Relaxed point defects in Sn4B2O11 (P2)

Each is one defect in a periodic cell, named by the atoms that it adds and removes. Nearby atoms may have rearranged, and its site needn't be the most stable one. Unless it was free, the lattice is the bulk crystal's, which may come from another functional.

O in place of one B atom (B23O133Sn48, charge +1), loosely relaxed in r2SCAN:
204
Lattice="6.7198 -6.4299 0.0024 6.7198 6.4299 0.0024 -0.8127 0 27.1319" pbc="T T T"
O 5.034 -3.199 0.356
O 5.03 0.014 0.357
O 11.758 0.014 0.359
O 5.034 3.23 0.356
Sn 5.023 -4.807 1.647
Sn 5.021 1.622 1.649
Sn 5.023 4.836 1.648
O 7.077 -4.804 1.701
Sn 8.381 -3.196 1.692
O 2.965 -1.596 1.703
Sn 5.021 -1.593 1.651
O 7.075 -1.59 1.702
O 9.687 -1.591 1.702
Sn 1.661 0.015 1.682
Sn 8.38 0.017 1.707
O 2.965 1.625 1.699
O 7.075 1.623 1.701
O 9.688 1.622 1.7
Sn 8.38 3.227 1.694
O 7.077 4.835 1.706
O 5.013 -3.2 2.963
O 5.015 0.016 2.966
O 11.733 0.016 2.964
O 5.013 3.229 2.964
O 1.653 0.021 3.735
O 8.376 -3.177 3.755
O 8.377 0.025 3.773
O 8.376 3.219 3.76
O 6.308 -4.801 5.036
Sn 5.006 -3.199 4.995
Sn 1.641 -1.597 5.022
O 3.703 -1.59 5.049
O 6.307 -1.591 5.048
Sn 5.01 0.018 4.999
Sn 11.727 0.02 4.993
Sn 1.643 1.641 5.021
Sn 5.008 3.228 4.995
O 6.306 4.839 5.033
Sn 8.365 -1.58 5.079
O 10.427 -1.592 5.066
O 3.702 1.624 5.055
O 6.308 1.626 5.053
Sn 8.363 1.632 5.09
O 10.423 1.626 5.073
O 1.621 0.019 6.317
O 8.346 -3.21 6.376
O 8.33 0.023 6.387
O 8.333 3.269 6.394
O 5.026 -3.182 7.074
O 5.019 0.011 7.082
O 11.788 0.011 7.064
O 5.046 3.222 7.078
Sn 4.996 -4.802 8.308
Sn 5.016 -1.587 8.344
O 9.7 -1.594 8.259
Sn 1.645 0.035 8.317
Sn 5.02 1.616 8.335
O 9.691 1.64 8.271
Sn 5.001 4.835 8.318
O 7.058 -4.812 8.401
Sn 8.393 -3.181 8.441
O 7.053 -1.577 8.435
O 2.96 -1.536 8.41
O 2.967 1.582 8.379
O 7.055 1.634 8.44
Sn 8.403 0.025 8.453
Sn 8.391 3.242 8.463
O 7.057 4.898 8.51
O 4.927 -3.201 9.694
O 4.938 0.027 9.732
O 11.545 0.019 9.676
O 4.929 3.234 9.7
O 8.684 -3.282 10.407
O 8.715 -0.087 10.419
O 8.647 3.143 10.435
O 2.006 -0.322 10.811
O 6.453 -5.472 10.925
B 5.389 -3.083 11.019
B 5.429 0.153 11.041
B 12.051 0.224 10.982
B 5.363 3.352 11.031
O 6.589 -2.464 11.205
O 6.634 0.747 11.218
O 6.557 3.962 11.249
B 7.881 -2.958 11.418
B 7.932 0.261 11.435
B 7.855 3.486 11.448
O 1.709 0.587 11.651
O 4.563 -3.4 12.047
O 4.566 2.932 12.042
O 4.625 -0.217 12.069
O 11.354 -0.217 12.054
O 8.321 -3.082 12.727
O 8.372 0.149 12.743
O 8.312 3.381 12.755
O 2.06 0.181 13.007
B 5.041 -3.472 13.339
B 11.906 -0.217 13.309
B 5.049 2.916 13.343
O 6.528 5.869 13.347
B 5.109 -0.279 13.367
O 6.297 -4.015 13.522
O 6.359 -0.8 13.559
O 6.307 2.4 13.552
B 7.542 -3.472 13.763
B 7.606 -0.264 13.781
B 7.554 2.93 13.784
B 0.995 -0.243 13.851
O 4.29 -3.066 14.383
O 4.334 0.131 14.396
O 11.152 0.057 14.386
O 4.301 3.375 14.366
O 8.009 -3.429 15.058
O 1.38 -0.301 15.15
O 8.067 -0.194 15.077
O 8.026 2.972 15.08
B 4.725 -2.941 15.699
B 4.762 0.27 15.717
B 11.546 0.25 15.701
B 4.757 3.518 15.675
O 6.053 4.054 15.828
O 6.113 -5.64 15.881
O 6.02 -2.438 15.896
O 6.053 0.774 15.903
B 7.215 -3.059 16.098
B 0.556 0.142 16.148
B 7.256 0.165 16.102
B 7.224 3.387 16.092
O 3.938 -3.296 16.704
O 3.963 -0.075 16.713
O 10.743 -0.077 16.698
O 4.004 3.136 16.694
O 7.665 -3.21 17.414
O 7.688 0.01 17.422
O 7.624 3.231 17.42
O 0.962 0.002 17.46
O 5.551 -4.81 18.698
Sn 4.204 -3.207 18.684
O 5.549 -1.597 18.698
Sn 4.203 0.007 18.697
Sn 10.925 0.008 18.688
O 5.549 1.614 18.708
Sn 4.21 3.223 18.682
O 5.55 4.835 18.706
Sn 7.588 -4.812 18.83
O 2.895 -1.607 18.838
Sn 7.589 -1.603 18.806
O 9.619 -1.604 18.818
O 2.897 1.617 18.83
Sn 7.587 1.609 18.811
O 9.616 1.61 18.827
Sn 7.587 4.82 18.834
O 7.558 -3.203 20.067
O 0.837 0.005 20.071
O 7.559 0 20.063
O 7.559 3.209 20.069
O 4.265 -3.204 20.757
O 4.262 0.012 20.764
O 10.983 0.013 20.76
O 4.264 3.228 20.756
O 6.293 -4.812 22.109
Sn 7.592 -3.208 22.135
O 2.174 -1.601 22.086
Sn 4.234 -1.595 22.059
O 6.294 -1.599 22.111
O 8.894 -1.598 22.09
Sn 10.956 -1.594 22.058
Sn 0.872 0.009 22.134
Sn 7.591 0.009 22.132
O 2.175 1.618 22.087
Sn 4.235 1.624 22.059
O 6.293 1.615 22.111
O 8.896 1.615 22.09
Sn 10.956 1.621 22.06
Sn 7.591 3.219 22.135
O 6.295 4.83 22.109
O 4.226 -3.201 23.374
O 4.224 0.014 23.374
O 10.95 0.013 23.375
O 4.228 3.231 23.374
O 7.598 -3.199 24.175
O 0.878 0.011 24.171
O 7.598 0.011 24.175
O 7.598 3.224 24.175
O 5.539 -4.806 25.448
Sn 4.234 -3.199 25.425
O 2.928 -1.592 25.45
O 5.536 -1.591 25.449
Sn 4.233 0.019 25.426
Sn 10.955 0.018 25.427
O 5.538 1.623 25.45
Sn 4.234 3.23 25.425
O 5.538 4.838 25.449
Sn 7.592 -4.808 25.47
Sn 7.592 -1.594 25.477
O 9.649 -1.591 25.455
O 2.926 1.623 25.451
Sn 7.592 1.617 25.477
O 9.647 1.622 25.455
Sn 7.593 4.832 25.472
O 7.581 -3.202 26.777
O 0.861 0.013 26.77
O 7.581 0.013 26.783
O 7.581 3.228 26.778

O in place of one B atom (B23O133Sn48, charge -1), loosely relaxed in r2SCAN:
204
Lattice="6.7198 -6.4299 0.0024 6.7198 6.4299 0.0024 -0.8127 0 27.1319" pbc="T T T"
O 5.048 -3.215 0.363
O 5.049 0 0.362
O 11.766 0.004 0.365
O 5.048 3.216 0.359
Sn 5.037 -4.82 1.679
O 7.094 -4.821 1.681
Sn 8.397 -3.212 1.717
O 2.983 -1.603 1.673
Sn 5.037 -1.608 1.675
O 7.092 -1.606 1.678
O 9.702 -1.607 1.675
Sn 1.677 0.001 1.716
Sn 8.397 0.001 1.713
O 2.981 1.609 1.674
Sn 5.037 1.61 1.67
O 7.094 1.612 1.678
O 9.7 1.611 1.679
Sn 8.397 3.222 1.717
Sn 5.037 4.824 1.67
O 7.091 4.826 1.676
O 5.029 -3.212 2.969
O 5.03 0.004 2.967
O 11.75 -0.002 2.972
O 5.029 3.217 2.964
O 8.408 -3.217 3.764
O 1.681 0.002 3.763
O 8.402 0 3.755
O 8.394 3.225 3.762
O 6.334 -4.82 4.992
Sn 5.033 -3.214 5.029
O 3.729 -1.604 5.033
O 6.334 -1.606 4.997
O 10.45 -1.606 5.04
Sn 5.034 -0.003 5.028
Sn 11.755 0.005 5.035
O 3.731 1.605 5.037
O 6.331 1.607 5.009
O 10.448 1.609 5.022
Sn 5.031 3.214 5.016
O 6.329 4.822 5.015
Sn 1.668 -1.598 5.107
Sn 8.39 -1.611 5.094
Sn 1.668 1.605 5.103
Sn 8.392 1.613 5.084
O 8.357 -3.218 6.387
O 1.635 0.008 6.39
O 8.355 0.004 6.36
O 8.366 3.215 6.375
O 5.082 -3.21 7.066
O 5.062 -0.013 7.084
O 11.803 0.028 7.082
O 5.054 3.202 7.067
O 9.724 -1.607 8.233
O 2.979 -1.582 8.295
O 3 1.591 8.317
Sn 5.03 1.602 8.342
O 9.715 1.603 8.251
Sn 5.03 4.824 8.325
Sn 5.033 -4.792 8.397
Sn 5.028 -1.609 8.381
O 7.084 -1.587 8.408
O 7.071 1.609 8.409
O 7.069 4.818 8.389
O 7.088 -4.822 8.468
Sn 8.423 -3.204 8.494
Sn 1.682 0.004 8.524
Sn 8.423 0.005 8.453
Sn 8.424 3.216 8.475
O 4.812 -3.155 9.659
O 11.654 -0.05 9.682
O 4.936 0.025 9.726
O 4.947 3.218 9.7
O 8.774 -3.275 10.439
O 8.759 -0.086 10.421
O 8.658 3.043 10.441
O 1.886 -0.438 10.547
O 5.703 -4.79 11.012
B 5.41 -3.362 11.042
B 5.419 0.167 11.037
B 11.803 0.454 10.99
B 5.389 3.392 11.023
O 6.605 -2.559 11.106
O 6.654 0.711 11.184
O 6.596 3.967 11.207
B 7.871 -3.015 11.397
B 7.941 0.228 11.421
B 7.888 3.502 11.425
O 1.124 0.345 11.47
O 4.494 -3.038 12.107
O 11.313 -0.205 12.061
O 4.599 -0.068 12.082
O 4.575 3.051 12.054
O 8.258 -3.14 12.736
O 8.352 0.103 12.743
O 1.808 0.234 12.771
O 8.315 3.408 12.752
B 4.939 -3.261 13.35
B 11.835 -0.214 13.322
B 5.05 2.974 13.34
B 5.064 -0.201 13.361
O 6.4 5.753 13.469
O 6.154 -3.909 13.594
O 6.299 -0.771 13.573
O 6.299 2.432 13.555
B 0.926 -0.227 13.73
B 7.444 -3.486 13.751
B 7.565 -0.285 13.77
B 7.551 2.962 13.765
O 11.069 0.107 14.397
O 4.309 0.206 14.413
O 4.298 3.39 14.39
O 4.206 -2.893 14.452
O 1.377 -0.204 15.045
O 7.947 -3.462 15.059
O 8.035 -0.231 15.076
O 8.021 2.983 15.074
B 4.683 -2.877 15.731
B 4.752 0.292 15.715
B 11.5 0.254 15.695
B 4.743 3.504 15.69
O 6.075 -5.682 15.91
O 6.049 0.786 15.935
O 6.039 4.016 15.897
O 5.995 -2.419 15.972
B 7.186 -3.062 16.096
B 0.564 0.151 16.069
B 7.244 0.154 16.1
B 7.227 3.372 16.091
O 3.921 -3.295 16.748
O 3.972 -0.089 16.726
O 10.7 -0.079 16.709
O 3.972 3.126 16.708
O 7.679 -3.209 17.418
O 1.002 -0.004 17.405
O 7.694 0.004 17.428
O 7.661 3.218 17.424
O 5.564 -4.816 18.713
Sn 4.217 -3.21 18.701
O 5.56 -1.597 18.743
Sn 4.217 0.005 18.696
Sn 10.936 0.008 18.679
O 5.561 1.615 18.728
Sn 4.22 3.221 18.68
O 5.562 4.834 18.715
Sn 7.604 -4.823 18.784
Sn 7.601 -1.611 18.8
Sn 7.601 1.606 18.805
Sn 7.603 4.824 18.798
O 2.909 -1.603 18.875
O 9.632 -1.607 18.85
O 2.912 1.612 18.855
O 9.628 1.606 18.871
O 7.576 -3.221 20.061
O 0.85 0.004 20.054
O 7.573 -0.004 20.066
O 7.573 3.216 20.064
O 4.286 -3.214 20.775
O 4.283 0.004 20.775
O 11.005 0.003 20.767
O 4.284 3.219 20.765
O 6.317 -4.821 22.116
Sn 7.616 -3.214 22.125
O 2.2 -1.605 22.088
Sn 4.261 -1.606 22.069
O 6.317 -1.607 22.116
O 8.92 -1.606 22.09
Sn 10.981 -1.605 22.061
Sn 0.896 0.003 22.121
Sn 7.615 0 22.128
O 2.2 1.609 22.088
Sn 4.261 1.613 22.063
O 6.318 1.609 22.114
O 8.919 1.608 22.092
Sn 10.98 1.608 22.067
Sn 7.616 3.216 22.127
O 6.319 4.825 22.111
O 4.249 -3.214 23.384
O 4.252 0.004 23.382
O 10.969 0.001 23.382
O 4.251 3.219 23.38
O 7.618 -3.213 24.171
O 0.898 0.002 24.169
O 7.617 0.001 24.173
O 7.617 3.218 24.172
O 5.553 -4.821 25.444
Sn 4.25 -3.211 25.441
O 2.944 -1.605 25.445
O 5.555 -1.606 25.445
O 9.663 -1.605 25.446
Sn 4.251 0 25.439
Sn 10.969 0.001 25.442
O 2.946 1.609 25.444
O 5.554 1.61 25.444
O 9.665 1.61 25.446
Sn 4.25 3.219 25.438
O 5.555 4.826 25.444
Sn 7.609 -4.819 25.481
Sn 7.608 -1.608 25.482
Sn 7.609 1.611 25.481
Sn 7.609 4.824 25.483
O 7.598 -3.214 26.78
O 0.879 0.003 26.777
O 7.598 0.002 26.777
O 7.599 3.217 26.78

O in place of one Sn atom (B24O133Sn47, charge -2), loosely relaxed in r2SCAN:
204
Lattice="6.7198 -6.4299 0.0024 6.7198 6.4299 0.0024 -0.8127 0 27.1319" pbc="T T T"
O 5.051 -3.192 0.35
O 5.046 0.021 0.347
O 5.049 3.242 0.349
O 11.771 0.022 0.351
O 7.101 -4.794 1.639
O 2.99 -1.585 1.63
O 7.098 -1.582 1.64
O 9.708 -1.583 1.639
O 2.988 1.635 1.629
O 7.098 1.632 1.623
O 9.71 1.636 1.624
O 7.1 4.85 1.636
Sn 5.043 -4.793 1.674
Sn 8.404 -3.187 1.711
Sn 5.042 -1.586 1.671
Sn 1.685 0.026 1.702
Sn 8.405 0.027 1.707
Sn 5.043 1.63 1.669
Sn 8.4 3.24 1.704
Sn 5.044 4.849 1.688
O 5.041 0.017 2.95
O 11.761 0.045 2.946
O 5.042 3.229 2.945
O 5.053 -3.182 2.971
O 8.379 -3.192 3.743
O 1.728 0.025 3.723
O 8.396 0.032 3.725
O 8.445 3.218 3.724
O 6.378 4.874 4.832
O 10.465 -1.552 4.884
O 3.743 1.633 4.949
O 6.357 1.616 4.937
O 6.363 -4.791 4.985
O 3.768 -1.566 5.023
Sn 11.785 0.02 5.025
Sn 5.044 0.062 5.022
O 10.488 1.638 5.019
Sn 5.068 3.26 5.025
Sn 5.063 -3.18 5.057
Sn 1.693 -1.603 5.052
Sn 8.43 -1.58 5.072
O 6.346 -1.544 5.067
Sn 1.701 1.611 5.082
Sn 8.412 1.621 5.101
O 8.422 -3.206 6.344
O 1.642 -0.021 6.329
O 8.44 0.002 6.331
O 8.423 3.237 6.324
O 5.091 3.328 6.939
O 5.171 -3.192 7.097
O 11.904 -0.034 7.061
O 4.849 0.044 7.178
O 3.108 1.417 8.038
O 4.513 1.144 8.102
O 9.748 -1.575 8.225
Sn 5.162 -4.857 8.312
O 3.044 -1.704 8.268
O 7.21 1.565 8.343
O 9.877 1.588 8.268
Sn 5.089 4.697 8.307
O 7.242 -4.834 8.357
Sn 8.493 -3.167 8.423
O 7.122 -1.6 8.377
Sn 1.732 -0.116 8.446
O 7.142 4.773 8.415
Sn 5.078 -1.619 8.461
Sn 8.465 0.042 8.472
Sn 8.435 3.117 8.466
O 5.128 -3.329 9.734
O 11.81 0.014 9.696
O 4.838 3.47 9.828
O 4.875 -0.705 10.183
O 8.765 -3.475 10.375
O 2 -0.135 10.423
O 8.747 -0.191 10.451
O 8.724 3.075 10.461
B 5.496 -2.97 11.029
B 12.173 0.239 11.011
B 5.365 3.595 11.046
B 5.35 0.136 11.105
O 6.614 0.662 11.124
O 6.679 -5.64 11.272
O 6.759 -2.51 11.265
O 6.668 4.021 11.251
B 7.992 -3.132 11.405
B 7.861 0.12 11.388
B 1.21 0.184 11.432
B 7.902 3.415 11.44
O 11.301 0.035 12.043
O 4.611 -3.096 12.064
O 4.506 0.441 12.174
O 4.559 3.416 12.151
O 8.391 -3.385 12.723
O 8.21 -0.075 12.738
O 1.603 -0.059 12.753
O 8.299 3.203 12.776
B 5.031 -3.281 13.347
B 11.72 -0.125 13.333
B 4.898 0.1 13.409
B 4.997 3.151 13.391
O 6.229 -3.923 13.583
O 6.055 -0.656 13.601
O 6.186 2.472 13.613
O 6.2 5.674 13.588
B 7.547 -3.593 13.753
B 0.781 -0.371 13.769
B 7.374 -0.322 13.758
B 7.484 2.872 13.786
O 4.253 -2.929 14.41
O 10.959 0.278 14.391
O 4.154 0.43 14.505
O 4.243 3.519 14.471
O 8.003 -3.53 15.072
O 1.248 -0.342 15.085
O 7.878 -0.303 15.066
O 7.963 2.895 15.102
B 4.715 -2.897 15.702
B 11.421 0.31 15.687
B 4.644 0.376 15.775
B 4.71 3.538 15.751
O 6.013 -5.668 15.917
O 6.031 -2.46 15.933
O 5.967 0.792 16.013
O 6.021 3.995 15.982
B 7.22 -3.101 16.085
B 0.472 0.105 16.093
B 7.149 0.131 16.112
B 7.203 3.336 16.12
O 3.934 -3.281 16.717
O 10.65 -0.086 16.705
O 3.887 -0.079 16.777
O 3.94 3.119 16.761
O 7.682 -3.224 17.419
O 0.93 -0.009 17.426
O 7.668 -0.002 17.424
O 7.68 3.209 17.446
O 5.547 -4.813 18.711
Sn 4.204 -3.209 18.683
O 5.549 -1.6 18.725
Sn 4.204 0.004 18.726
Sn 10.926 0.004 18.677
Sn 4.207 3.218 18.72
O 5.546 4.832 18.737
Sn 7.591 -4.826 18.794
Sn 7.592 -1.612 18.789
O 5.548 1.614 18.76
Sn 7.591 1.6 18.806
Sn 7.59 4.818 18.807
O 2.895 -1.612 18.889
O 9.617 -1.603 18.867
O 2.893 1.61 18.895
O 9.619 1.606 18.86
O 7.551 -3.216 20.058
O 0.833 0.001 20.062
O 7.558 -0.008 20.064
O 7.554 3.21 20.07
O 4.269 -3.208 20.767
O 4.267 0.007 20.79
O 10.986 0.008 20.766
O 4.265 3.224 20.787
O 6.298 -4.815 22.105
Sn 7.596 -3.208 22.122
O 2.178 -1.601 22.08
Sn 4.237 -1.604 22.073
O 6.297 -1.602 22.11
O 8.899 -1.601 22.08
Sn 10.958 -1.592 22.074
Sn 0.877 0.007 22.124
Sn 7.595 0.004 22.126
O 2.179 1.615 22.08
Sn 4.238 1.618 22.084
O 6.297 1.612 22.112
O 8.897 1.613 22.077
Sn 10.958 1.615 22.063
Sn 7.595 3.221 22.128
O 6.298 4.831 22.108
O 4.229 -3.21 23.376
O 4.228 0.007 23.383
O 10.95 0.015 23.379
O 4.231 3.229 23.383
O 7.607 -3.201 24.161
O 0.888 0.015 24.16
O 7.606 0.014 24.163
O 7.606 3.228 24.163
O 5.547 -4.805 25.417
Sn 4.242 -3.199 25.439
O 2.935 -1.593 25.423
O 5.546 -1.592 25.415
O 9.654 -1.589 25.424
Sn 4.241 0.016 25.442
Sn 10.962 0.016 25.445
O 2.936 1.625 25.424
O 5.546 1.624 25.417
O 9.655 1.625 25.426
Sn 4.242 3.235 25.444
O 5.548 4.841 25.414
Sn 7.601 -4.805 25.48
Sn 7.601 -1.593 25.48
Sn 7.6 1.623 25.481
Sn 7.6 4.839 25.479
O 7.593 -3.197 26.763
O 0.875 0.019 26.759
O 7.593 0.016 26.761
O 7.593 3.234 26.76

O in place of one Sn atom (B24O133Sn47, charge -1, atomic moments summing to 0.9 μB), loosely relaxed in r2SCAN:
204
Lattice="6.7198 -6.4299 0.0024 6.7198 6.4299 0.0024 -0.8127 0 27.1319" pbc="T T T"
O 5.044 0.005 0.344
O 5.047 3.235 0.348
O 5.05 -3.212 0.357
O 11.77 0.013 0.362
Sn 5.042 1.621 1.639
O 7.095 1.619 1.649
Sn 5.042 -4.807 1.679
O 7.098 -4.808 1.674
Sn 8.399 -3.2 1.707
O 2.987 -1.597 1.657
Sn 5.041 -1.605 1.652
O 7.096 -1.594 1.661
O 9.706 -1.597 1.669
Sn 1.681 0.013 1.697
Sn 8.403 0.015 1.702
O 2.986 1.623 1.663
O 9.709 1.622 1.657
Sn 8.398 3.226 1.699
Sn 5.042 4.838 1.674
O 7.098 4.837 1.665
O 5.037 0.008 2.93
O 5.04 3.215 2.946
O 5.052 -3.189 2.981
O 11.761 0.023 2.964
O 1.713 0.009 3.737
O 8.401 0.016 3.735
O 8.434 3.212 3.733
O 8.376 -3.196 3.757
O 10.466 -1.582 4.949
O 6.367 4.848 4.912
O 6.355 -4.803 5.025
Sn 5.04 0.043 4.96
Sn 11.775 0.006 5.031
O 3.736 1.618 4.989
O 6.347 1.6 4.968
O 10.486 1.627 5.042
Sn 5.06 3.235 5.002
Sn 5.057 -3.19 5.054
Sn 1.69 -1.613 5.058
O 3.765 -1.57 5.051
O 6.341 -1.55 5.092
Sn 8.425 -1.586 5.079
Sn 1.685 1.608 5.068
Sn 8.411 1.611 5.092
O 1.666 -0.012 6.347
O 8.432 0 6.34
O 8.413 3.227 6.33
O 8.428 -3.222 6.368
O 5.09 3.292 6.964
O 5.164 -3.183 7.108
O 11.885 -0.049 7.077
O 4.822 0.109 7.173
O 4.535 1.284 7.955
O 3.184 1.443 8.095
O 3.023 -1.689 8.242
O 9.721 -1.584 8.218
Sn 5.14 -4.853 8.31
O 7.188 1.57 8.343
O 9.859 1.598 8.265
Sn 5.048 4.712 8.346
O 7.239 -4.836 8.353
Sn 8.411 -3.121 8.44
O 7.078 -1.564 8.37
Sn 1.685 -0.135 8.43
O 7.102 4.759 8.398
Sn 5.042 -1.619 8.479
Sn 8.456 0.057 8.475
Sn 8.416 3.122 8.46
O 5.109 -3.306 9.741
O 11.8 0.026 9.7
O 4.829 3.445 9.829
O 4.839 -0.481 10.043
O 8.752 -3.467 10.365
O 8.759 -0.211 10.439
O 2.002 -0.116 10.388
O 8.731 3.092 10.442
B 5.493 -2.985 11.048
B 12.169 0.258 11.021
B 5.36 0.204 11.073
O 6.649 0.665 11.125
B 5.357 3.592 11.053
O 6.666 4.007 11.232
O 6.685 -5.632 11.253
O 6.751 -2.501 11.251
B 7.987 -3.127 11.408
B 7.887 0.105 11.394
B 1.214 0.185 11.415
B 7.901 3.402 11.433
O 11.294 0.077 12.045
O 4.601 -3.089 12.067
O 4.545 3.446 12.15
O 4.524 0.452 12.153
O 8.384 -3.391 12.713
O 1.61 -0.086 12.72
O 8.238 -0.108 12.732
O 8.296 3.168 12.756
B 11.719 -0.085 13.34
B 5.025 -3.257 13.36
B 4.921 0.125 13.398
B 4.986 3.193 13.399
O 6.224 -3.903 13.577
O 6.072 -0.636 13.587
O 6.171 2.504 13.606
O 6.199 5.705 13.569
B 7.543 -3.581 13.757
B 0.785 -0.361 13.755
B 7.396 -0.326 13.76
B 7.477 2.875 13.782
O 4.254 -2.885 14.413
O 10.966 0.327 14.393
O 4.175 0.467 14.487
O 4.243 3.583 14.471
O 8.005 -3.512 15.065
O 1.256 -0.32 15.062
O 7.894 -0.302 15.061
O 7.962 2.901 15.089
B 4.722 -2.874 15.708
B 11.434 0.334 15.692
B 4.664 0.394 15.762
B 4.719 3.568 15.753
O 6.029 -5.65 15.91
O 6.04 -2.441 15.927
O 5.989 0.807 15.995
O 6.035 4.017 15.972
B 7.223 -3.091 16.087
B 0.483 0.113 16.085
B 7.163 0.133 16.11
B 7.207 3.339 16.117
O 3.949 -3.285 16.715
O 10.67 -0.087 16.702
O 3.913 -0.083 16.757
O 3.96 3.119 16.754
O 7.682 -3.228 17.414
O 0.939 -0.016 17.414
O 7.67 -0.01 17.421
O 7.68 3.2 17.438
O 5.551 -4.821 18.71
Sn 4.207 -3.215 18.685
O 5.552 -1.607 18.725
Sn 4.207 -0.002 18.715
Sn 10.929 -0.002 18.677
Sn 4.209 3.212 18.717
O 5.55 4.826 18.736
Sn 7.593 -4.834 18.791
Sn 7.594 -1.619 18.792
O 5.551 1.607 18.757
Sn 7.593 1.593 18.806
Sn 7.592 4.811 18.804
O 2.899 -1.617 18.876
O 9.62 -1.61 18.86
O 2.897 1.603 18.878
O 9.623 1.599 18.854
O 7.558 -3.225 20.058
O 0.84 -0.007 20.059
O 7.564 -0.015 20.065
O 7.561 3.204 20.069
O 4.272 -3.22 20.767
O 4.27 -0.004 20.783
O 10.989 -0.001 20.766
O 4.267 3.215 20.783
O 6.303 -4.825 22.111
Sn 7.601 -3.218 22.123
O 2.184 -1.61 22.086
Sn 4.243 -1.615 22.067
O 6.302 -1.612 22.114
O 8.904 -1.61 22.089
Sn 10.964 -1.602 22.07
Sn 0.881 -0.002 22.122
Sn 7.6 -0.004 22.127
O 2.185 1.605 22.087
Sn 4.244 1.606 22.076
O 6.301 1.604 22.117
O 8.903 1.604 22.087
Sn 10.964 1.604 22.062
Sn 7.6 3.212 22.128
O 6.302 4.821 22.113
O 4.235 -3.219 23.378
O 4.235 -0.004 23.381
O 10.955 0.002 23.383
O 4.237 3.219 23.382
O 7.609 -3.211 24.166
O 0.891 0.004 24.164
O 7.606 0.002 24.168
O 7.607 3.217 24.167
O 5.549 -4.817 25.434
Sn 4.244 -3.213 25.435
O 2.938 -1.606 25.437
O 5.547 -1.606 25.435
O 9.658 -1.6 25.44
Sn 4.244 0.004 25.432
Sn 10.964 0.007 25.444
O 2.938 1.613 25.437
O 5.548 1.613 25.437
O 9.656 1.612 25.44
Sn 4.244 3.222 25.435
O 5.549 4.831 25.434
Sn 7.603 -4.816 25.474
Sn 7.602 -1.604 25.476
Sn 7.602 1.612 25.477
Sn 7.602 4.828 25.474
O 7.595 -3.209 26.77
O 0.877 0.008 26.765
O 7.596 0.005 26.768
O 7.594 3.223 26.767
